Relaxed structures from a DFT study of the etch step *PH + HF(g) → F (on 2 In) + *PH-H (HF splitting its H-F bond) on InP(100)-(2×2), ending in P dimers with one H each

They can include metastable forms and reference structures, such as a clean host or a free molecule. Learned potentials proposed many of the starting structures, and made any amorphous part.

A slab (FH9In32P40), relaxed in r2SCAN+rVV10 with the first 36 atoms held:
82
Lattice="11.7716 0 0 0 11.7716 0 0 0 27.5" pbc="T T F"
H 9.888 3.954 6
H 4.827 4.875 6
H 4.002 9.84 6
H 10.712 10.761 6
P 0.841 0.858 6.992
P 7.988 2.084 6.992
P 6.727 6.744 6.992
P 2.102 7.97 6.992
P 9.548 3.659 7.342
P 5.167 5.169 7.342
P 3.662 9.545 7.342
P 11.052 11.055 7.342
In 8.865 0.208 8.516
In 11.735 2.735 8.516
In 6.096 2.969 8.502
In 8.619 5.86 8.502
In 2.979 6.093 8.516
In 5.849 8.621 8.516
In 0.21 8.854 8.502
In 2.733 11.746 8.502
P 4.414 1.471 9.81
P 10.3 7.357 9.81
P 1.471 4.414 9.851
P 7.357 10.3 9.851
P 7.357 4.414 10.139
P 1.471 10.3 10.139
P 10.3 1.471 10.177
P 4.414 7.357 10.177
In 0 0 11.48
In 5.886 0 11.48
In 2.943 2.943 11.48
In 8.829 2.943 11.48
In 0 5.886 11.48
In 5.886 5.886 11.48
In 2.943 8.829 11.48
In 8.829 8.829 11.48
P 4.465 4.347 12.946
P 10.247 4.486 12.949
P 10.355 10.229 12.946
P 4.358 10.371 12.949
P 1.542 1.417 12.954
P 7.283 1.53 12.958
P 7.428 7.303 12.954
P 1.4 7.412 12.961
In 0.016 2.969 14.246
In 5.887 8.84 14.245
In 8.818 11.751 14.239
In 2.935 5.867 14.253
In 2.963 0.008 14.592
In 5.854 2.942 14.592
In 8.855 5.899 14.592
In 11.744 8.825 14.597
P 10.309 1.465 15.603
P 4.425 7.345 15.626
P 1.479 4.41 15.672
P 7.361 10.289 15.652
P 7.352 4.426 16.128
P 1.471 10.302 16.142
P 4.402 1.478 16.179
P 10.3 7.361 16.191
In 11.706 0.261 17.342
In 8.909 2.719 17.3
In 3.009 8.57 17.338
In 6.11 11.692 17.341
In 2.7 3.018 17.406
In 0.256 5.822 17.381
In 5.811 6.12 17.374
In 8.565 8.889 17.383
P 11.044 3.658 18.527
P 5.154 9.544 18.528
P 9.554 11.057 18.541
P 3.66 5.177 18.557
P 7.994 0.853 18.802
P 0.827 2.094 18.899
P 2.103 6.746 18.899
P 6.713 7.983 18.902
F 6.029 3.056 19.653
H 6.656 2.371 19.804
H 10.676 3.971 19.857
H 4.004 4.859 19.89
H 4.805 9.875 19.86
H 9.873 10.766 19.888

A slab (FH9In32P40), relaxed in r2SCAN+rVV10 with the first 36 atoms held:
82
Lattice="11.7716 0 0 0 11.7716 0 0 0 27.5" pbc="T T F"
H 9.888 3.954 6
H 4.827 4.875 6
H 4.002 9.84 6
H 10.712 10.761 6
P 0.841 0.858 6.992
P 7.988 2.084 6.992
P 6.727 6.744 6.992
P 2.102 7.97 6.992
P 9.548 3.659 7.342
P 5.167 5.169 7.342
P 3.662 9.545 7.342
P 11.052 11.055 7.342
In 8.865 0.208 8.516
In 11.735 2.735 8.516
In 6.096 2.969 8.502
In 8.619 5.86 8.502
In 2.979 6.093 8.516
In 5.849 8.621 8.516
In 0.21 8.854 8.502
In 2.733 11.746 8.502
P 4.414 1.471 9.81
P 10.3 7.357 9.81
P 1.471 4.414 9.851
P 7.357 10.3 9.851
P 7.357 4.414 10.139
P 1.471 10.3 10.139
P 10.3 1.471 10.177
P 4.414 7.357 10.177
In 0 0 11.48
In 5.886 0 11.48
In 2.943 2.943 11.48
In 8.829 2.943 11.48
In 0 5.886 11.48
In 5.886 5.886 11.48
In 2.943 8.829 11.48
In 8.829 8.829 11.48
P 4.469 4.342 12.947
P 10.25 4.483 12.945
P 10.354 10.231 12.949
P 4.358 10.374 12.946
P 1.542 1.416 12.96
P 7.287 1.525 12.955
P 7.43 7.302 12.957
P 1.398 7.413 12.955
In 2.929 5.863 14.241
In 5.893 8.85 14.241
In 8.824 11.757 14.249
In 0.006 2.96 14.253
In 2.971 0.007 14.597
In 5.86 2.931 14.59
In 8.858 5.887 14.588
In 11.749 8.825 14.593
P 10.286 1.485 15.626
P 4.406 7.362 15.602
P 1.473 4.412 15.663
P 7.354 10.304 15.657
P 7.363 4.405 16.122
P 1.471 10.302 16.141
P 4.417 1.469 16.191
P 10.309 7.349 16.179
In 11.704 0.265 17.337
In 5.811 6.109 17.304
In 3.008 8.567 17.339
In 8.888 2.705 17.371
In 2.692 3.01 17.386
In 0.258 5.813 17.386
In 8.61 8.913 17.353
In 6.149 11.709 17.385
P 11.044 3.661 18.542
P 3.678 5.173 18.527
P 5.159 9.54 18.536
P 9.561 11.064 18.53
P 6.727 7.98 18.817
P 7.998 0.848 18.906
P 0.832 2.095 18.896
P 2.117 6.733 18.894
H 10.701 3.977 19.878
H 4.049 4.868 19.858
F 7.285 5.133 19.927
H 4.838 9.833 19.883
H 9.904 10.732 19.862
H 7.085 6.055 19.966

A slab (FH9In32P40), relaxed in r2SCAN+rVV10 with the first 36 atoms held:
82
Lattice="11.7716 0 0 0 11.7716 0 0 0 27.5" pbc="T T F"
H 9.888 3.954 6
H 4.827 4.875 6
H 4.002 9.84 6
H 10.712 10.761 6
P 0.841 0.858 6.992
P 7.988 2.084 6.992
P 6.727 6.744 6.992
P 2.102 7.97 6.992
P 9.548 3.659 7.342
P 5.167 5.169 7.342
P 3.662 9.545 7.342
P 11.052 11.055 7.342
In 8.865 0.208 8.516
In 11.735 2.735 8.516
In 6.096 2.969 8.502
In 8.619 5.86 8.502
In 2.979 6.093 8.516
In 5.849 8.621 8.516
In 0.21 8.854 8.502
In 2.733 11.746 8.502
P 4.414 1.471 9.81
P 10.3 7.357 9.81
P 1.471 4.414 9.851
P 7.357 10.3 9.851
P 7.357 4.414 10.139
P 1.471 10.3 10.139
P 10.3 1.471 10.177
P 4.414 7.357 10.177
In 0 0 11.48
In 5.886 0 11.48
In 2.943 2.943 11.48
In 8.829 2.943 11.48
In 0 5.886 11.48
In 5.886 5.886 11.48
In 2.943 8.829 11.48
In 8.829 8.829 11.48
P 4.469 4.342 12.947
P 10.25 4.482 12.945
P 10.355 10.231 12.95
P 4.358 10.374 12.946
P 1.542 1.416 12.961
P 7.287 1.524 12.953
P 7.43 7.302 12.957
P 1.399 7.413 12.954
In 2.928 5.862 14.242
In 5.894 8.85 14.24
In 8.826 11.76 14.249
In 0.005 2.96 14.254
In 2.97 0.006 14.598
In 5.86 2.93 14.589
In 8.859 5.887 14.588
In 11.751 8.825 14.593
P 10.284 1.488 15.628
P 4.405 7.363 15.601
P 1.471 4.414 15.664
P 7.354 10.307 15.654
P 7.362 4.403 16.119
P 1.472 10.303 16.143
P 4.417 1.468 16.191
P 10.312 7.349 16.178
In 11.703 0.267 17.338
In 5.813 6.11 17.297
In 3.009 8.568 17.341
In 8.61 8.912 17.347
In 8.89 2.712 17.377
In 2.689 3.008 17.382
In 0.254 5.812 17.392
In 6.15 11.708 17.385
P 11.045 3.661 18.548
P 3.678 5.171 18.524
P 5.165 9.534 18.54
P 9.558 11.063 18.528
P 6.732 7.972 18.809
P 7.998 0.849 18.906
P 0.833 2.095 18.897
P 2.12 6.733 18.895
F 7.903 5.265 19.781
H 10.7 3.976 19.883
H 4.044 4.863 19.855
H 7.509 6.114 19.886
H 4.846 9.823 19.888
H 9.902 10.73 19.86
